Crystal record: LiCuHgSiS4 (I-4)

LiCuHgSiS4 was modelled from Ag2HgSiS4 (I-42m; itself a constructed crystal) by replacing 50% of the Ag by Cu in an ordered pattern, then replacing Ag by Li.

How was it computed?
HSE06: hybrid DFT (VASP), gave the structure
r2SCAN: meta-GGA DFT (VASP), relaxed for itself
PET-OMat-S+D3(BJ): machine-learned potential, relaxed for itself

Computing times, on virtual CPUs of a shared Intel Xeon server
Method | k-points | One run
HSE06 (VASP) | 3×3×3 | not given
r2SCAN (VASP) | 6×6×6 | not given
SCAN (GPAW) | 6×6×6 | 7.3 min on 2 CPUs
mBEEF (VASP) | 6×6×6 | not given
HSE12s (VASP) | 3×3×3 | not given
PET-OMat-S+D3(BJ) | n/a | under 1 s on 1 CPU
One run is the wall time to compute the 8-atom cell from scratch, at fixed geometry with those k-points, plus any analysis of its bands, orbitals and charges, which differs between methods. Semilocal runs correct the energies, forces and stresses of HSE06 (VASP) and HSE12s (VASP) for a coarse k-mesh, and a single run's time leaves them out.

Spin-orbit coupling is left out of the properties listed below, though the crystal holds Hg. The formation energy's elemental references include the S8 molecule. The HSE06 k-mesh is coarse, which can put its gap about 0.05 eV off.

Where are the atoms?
The crystal is tetragonal (I-4). Its primitive cell in extended XYZ format, in Å:
8
Lattice="-2.7382 2.7382 5.3274 2.7382 -2.7382 5.3274 2.7382 2.7382 -5.3274" pbc="T T T"
Si 0 0 5.327
S 1.211 -1.152 4.001
S 1.586 1.527 1.327
S 1.527 3.89 -1.327
S 1.152 1.211 6.654
Cu 2.738 0 2.664
Li 0 2.738 2.664
Hg 0 0 0

What does the calculation predict?
Band gap (eV): HSE06 gives 2.20, r2SCAN gives 1.18
Formation energy (eV/atom): HSE06 gives −0.729, r2SCAN gives −0.750, PET-OMat-S+D3(BJ) gives −0.715
Volume per atom (Å³): HSE06 gives 19.97, r2SCAN gives 19.84, PET-OMat-S+D3(BJ) gives 19.34
Bulk modulus (GPa): PET-OMat-S+D3(BJ) gives 62
Harmonic-mean electron mass (m_e): r2SCAN gives 0.242

In HSE06 the conduction edge is mainly Hg s and S s.

What is known of its stability?
At 0 K, local-orbital LDA in the program SIESTA finds no imaginary vibration at the zone centre.